Relaxed structures from a DFT study of gaseous IrO2F2; name: difluorodioxoiridium

They can include metastable forms and fragments. An ion may have rearranged or come apart. Learned potentials proposed many of the starting structures.

The neutral form of IrO2F2 (2 F, 1 Ir and 2 O atoms, doublet), relaxed in ωB97X-D3(BJ):
5
pbc="F F F"
Ir -0.11 0.158 0.071
O -0.171 1.522 -0.936
O -0.984 0.334 1.502
F 1.609 -0.566 0.227
F -0.344 -1.447 -0.864

The cation of IrO2F2 (2 F, 1 Ir and 2 O atoms, charge +1, singlet), relaxed in ωB97X-D3(BJ):
5
pbc="F F F"
Ir -0.122 0.195 0.058
O -0.096 1.471 -0.982
O -0.95 0.2 1.481
F 1.552 -0.494 0.282
F -0.384 -1.372 -0.839

The anion of IrO2F2 (2 F, 1 Ir and 2 O atoms, charge -1, singlet), relaxed in ωB97X-D3(BJ):
5
pbc="F F F"
Ir 0.002 -0.002 0
O 0.571 0.562 -1.49
O -0.582 -0.547 1.492
F 1.442 0.975 0.92
F -1.432 -0.987 -0.922
